Relaxed point defects in AgLiNa2Te4Ba4F4 (P-4m2)

Each is one defect in a periodic cell, named by the atoms that it adds and removes. Nearby atoms may have rearranged, and its site needn't be the most stable one. Unless it was free, the lattice is the bulk crystal's, which may come from another functional.

K in place of one Ba atom (Ag5Ba19F20KLi5Na10Te20, charge -1), relaxed in r2SCAN+rVV10:
80
Lattice="-4.5822 -9.1645 0 -9.1645 4.5822 0 4.5822 0 -19.5783" pbc="T T T"
Li -2.282 -6.861 -19.576
Li 2.28 -2.304 -19.576
Ag -0.02 0.015 -19.566
Ag -4.571 4.569 -19.568
Te -4.578 -6.865 -17.86
Te 0.012 -6.873 -17.875
Te -4.584 -2.292 -17.875
Te -0.009 -2.289 -17.871
Te -4.587 2.285 -17.863
Ba -6.872 -4.58 -16.294
Ba -2.289 -4.58 -16.3
Ba -6.876 0.001 -16.299
Ba -2.293 0 -16.295
Ba 2.291 0.002 -16.292
F -2.288 -6.871 -14.891
F -9.164 -4.579 -14.897
F -4.58 -4.579 -14.901
F -0.001 -4.582 -14.901
F -6.873 -2.289 -14.89
F -2.291 -2.291 -14.891
F 2.289 -2.292 -14.892
F -4.585 -0.001 -14.9
F 0 0.001 -14.897
F -2.291 2.292 -14.892
Ba -4.581 -6.87 -13.531
Ba -9.163 -2.29 -13.524
Ba -4.583 -2.29 -13.527
Ba 0 -2.292 -13.528
Ba -4.583 2.293 -13.532
Te -6.88 -4.58 -11.808
Te -2.293 -4.573 -11.804
Te -6.872 0.005 -11.802
Te -2.298 0 -11.798
Te 2.29 0.001 -11.805
Na -6.882 -6.865 -9.795
Na -2.298 -6.868 -9.792
Na -9.167 -4.582 -9.785
Na -4.588 -4.579 -9.79
Na -0.006 -4.578 -9.789
Na -6.872 -2.29 -9.795
Na -2.292 -2.289 -9.795
Na -4.583 -0.001 -9.788
Na -0.006 0.012 -9.793
Na -6.88 2.297 -9.793
Te -4.602 -6.872 -7.812
Te -9.163 -2.286 -7.813
Te -4.566 -2.286 -7.814
Te -0.005 -2.273 -7.814
Te -4.586 2.276 -7.813
Ba -11.439 -4.564 -6.015
Ba -6.891 -4.565 -6.013
Ba -2.283 -4.597 -6.012
Ba -6.893 -0.014 -6.012
Ba -2.296 0.002 -6.047
F -6.86 -6.884 -4.681
F -2.4 -6.873 -4.744
F -9.163 -4.678 -4.725
F -4.587 -4.578 -4.656
F -6.775 -2.288 -4.741
F -2.313 -2.275 -4.682
F -4.573 0.015 -4.661
F -0.016 -0.01 -4.662
F -9.171 0.104 -4.731
F -6.877 2.294 -4.679
K -9.164 -2.294 -3.388
Ba -4.565 -6.868 -3.284
Ba -4.606 -2.286 -3.283
Ba -9.172 2.275 -3.288
Ba -4.583 2.31 -3.287
Te -11.45 -4.585 -1.666
Te -6.88 -4.584 -1.665
Te -2.286 -4.579 -1.667
Te -6.877 0.001 -1.672
Te -2.297 -0.001 -1.643
Ag -9.168 -4.582 0.001
Ag -4.582 -4.581 0.001
Li -11.419 -2.289 -0.039
Li -6.908 -2.29 -0.037
Ag -9.165 -0.001 0.001
Li -6.874 2.292 -0.008

K in place of one Ba atom (Ag5Ba19F20KLi5Na10Te20, charge +1), relaxed in r2SCAN+rVV10:
80
Lattice="-4.5822 -9.1645 0 -9.1645 4.5822 0 4.5822 0 -19.5783" pbc="T T T"
Ag 0 -4.581 -19.57
Ag -0.012 0.008 -19.57
Ag -4.577 4.577 -19.573
Te -4.577 -6.869 -17.896
Te 0.008 -6.874 -17.908
Te -4.587 -2.292 -17.907
Te -0.008 -2.289 -17.904
Te -4.59 2.293 -17.897
Ba -6.871 -4.583 -16.206
Ba -2.291 -4.579 -16.208
Ba -6.873 -0.002 -16.209
Ba -2.294 0.001 -16.208
Ba 2.291 0.001 -16.203
F -2.288 -6.871 -14.879
F -9.163 -4.58 -14.883
F -4.581 -4.58 -14.886
F 0 -4.583 -14.886
F -6.873 -2.291 -14.879
F -2.292 -2.289 -14.88
F 2.289 -2.293 -14.882
F -4.584 0 -14.886
F -0.002 0 -14.885
F -2.291 2.292 -14.881
Ba -4.581 -6.872 -13.474
Ba -9.164 -2.29 -13.469
Ba -4.582 -2.29 -13.472
Ba -0.001 -2.291 -13.473
Ba -4.583 2.293 -13.475
Te -6.88 -4.578 -11.797
Te -2.294 -4.574 -11.796
Te -6.87 0.005 -11.793
Te -2.298 -0.001 -11.788
Te 2.29 -0.002 -11.798
Na -6.88 -6.865 -9.79
Na -2.3 -6.868 -9.791
Na -9.166 -4.584 -9.785
Na -4.587 -4.58 -9.786
Na -0.007 -4.575 -9.79
Na -6.87 -2.29 -9.79
Na -2.291 -2.289 -9.789
Na -4.584 -0.001 -9.785
Na -0.006 0.01 -9.789
Na -6.88 2.297 -9.789
Te -4.599 -6.872 -7.803
Te -9.164 -2.285 -7.82
Te -4.568 -2.29 -7.806
Te -0.002 -2.274 -7.807
Te -4.587 2.277 -7.809
Ba -11.434 -4.561 -6.08
Ba -6.894 -4.559 -6.077
Ba -2.276 -4.602 -6.078
Ba -6.898 -0.017 -6.074
Ba -2.295 0.001 -6.115
F -2.389 -6.874 -4.759
F -6.784 -2.287 -4.758
F -6.865 -6.884 -4.694
F -9.163 -4.667 -4.734
F -4.585 -4.578 -4.669
F -2.307 -2.276 -4.694
F -4.572 0.016 -4.673
F -0.016 -0.009 -4.673
F -9.172 0.09 -4.738
F -6.877 2.294 -4.69
K -9.165 -2.291 -3.48
Ba -4.566 -6.871 -3.379
Ba -4.607 -2.283 -3.38
Ba -9.169 2.274 -3.382
Ba -4.584 2.309 -3.379
Te -11.448 -4.577 -1.628
Te -6.865 -4.577 -1.633
Te -2.3 -4.582 -1.635
Te -6.881 -0.004 -1.635
Te -2.297 0.002 -1.613
Li -6.869 -6.864 -0.006
Ag -9.161 -4.585 -0.004
Li -11.431 -2.288 -0.039
Li -6.898 -2.29 -0.036
Li -2.297 -2.298 -0.006
Ag -9.171 0.004 -0.003
Li -6.874 2.293 -0.013

K in place of one Ba atom (Ag5Ba19F20KLi5Na10Te20, atomic moments summing to 0.7 μB), loosely relaxed in r2SCAN+rVV10:
80
Lattice="-4.5822 -9.1645 0 -9.1645 4.5822 0 4.5822 0 -19.5783" pbc="T T T"
Ag -0.001 -4.581 -19.573
Ag -0.015 0.012 -19.569
Ag -4.573 4.574 -19.57
Te -4.58 -6.865 -17.879
Te 0.007 -6.876 -17.886
Te -4.583 -2.296 -17.891
Te -0.008 -2.286 -17.888
Te -4.589 2.29 -17.878
Ba -2.291 -4.58 -16.251
Ba -6.876 0 -16.251
Ba -6.873 -4.58 -16.248
Ba -2.292 0 -16.249
Ba 2.291 0.002 -16.248
F -2.289 -6.871 -14.887
F -9.164 -4.58 -14.892
F -4.581 -4.58 -14.894
F -0.001 -4.581 -14.894
F -6.873 -2.29 -14.886
F -2.292 -2.29 -14.887
F 2.289 -2.291 -14.888
F -4.584 -0.001 -14.894
F -0.001 0.001 -14.892
F -2.292 2.293 -14.888
Ba -4.583 -6.871 -13.499
Ba -9.164 -2.29 -13.495
Ba -4.583 -2.291 -13.497
Ba -0.001 -2.291 -13.498
Ba -4.583 2.292 -13.499
Te -6.879 -4.578 -11.802
Te -2.291 -4.575 -11.803
Te -6.873 0.005 -11.8
Te -2.296 0.002 -11.8
Te 2.288 -0.002 -11.801
Na -6.882 -6.865 -9.792
Na -2.299 -6.868 -9.792
Na -9.166 -4.583 -9.783
Na -4.587 -4.579 -9.787
Na -0.006 -4.578 -9.788
Na -6.871 -2.29 -9.794
Na -2.291 -2.29 -9.792
Na -4.582 -0.001 -9.787
Na -0.008 0.01 -9.791
Na -6.88 2.296 -9.792
Te -4.599 -6.87 -7.805
Te -9.161 -2.287 -7.816
Te -4.575 -2.29 -7.806
Te 0.003 -2.278 -7.806
Te -4.592 2.278 -7.805
Ba -11.435 -4.56 -6.05
Ba -6.893 -4.56 -6.05
Ba -2.276 -4.601 -6.05
Ba -6.899 -0.018 -6.051
Ba -2.294 0.003 -6.087
F -6.861 -6.884 -4.685
F -2.395 -6.874 -4.749
F -9.162 -4.677 -4.729
F -4.584 -4.58 -4.66
F -6.774 -2.287 -4.749
F -2.309 -2.276 -4.686
F -4.573 0.016 -4.666
F -0.015 -0.012 -4.666
F -9.171 0.098 -4.73
F -6.876 2.293 -4.683
K -9.166 -2.29 -3.434
Ba -4.565 -6.876 -3.332
Ba -4.604 -2.284 -3.332
Ba -9.17 2.276 -3.335
Ba -4.582 2.31 -3.334
Te -11.448 -4.581 -1.654
Te -6.875 -4.579 -1.653
Te -2.295 -4.578 -1.657
Te -6.88 0 -1.658
Te -2.296 0 -1.637
Li -6.867 -6.862 0
Ag -9.164 -4.584 -0.002
Li -11.427 -2.289 -0.035
Li -6.903 -2.289 -0.033
Li -2.3 -2.3 0.001
Ag -9.168 0.001 0.001
Li -6.876 2.292 -0.008
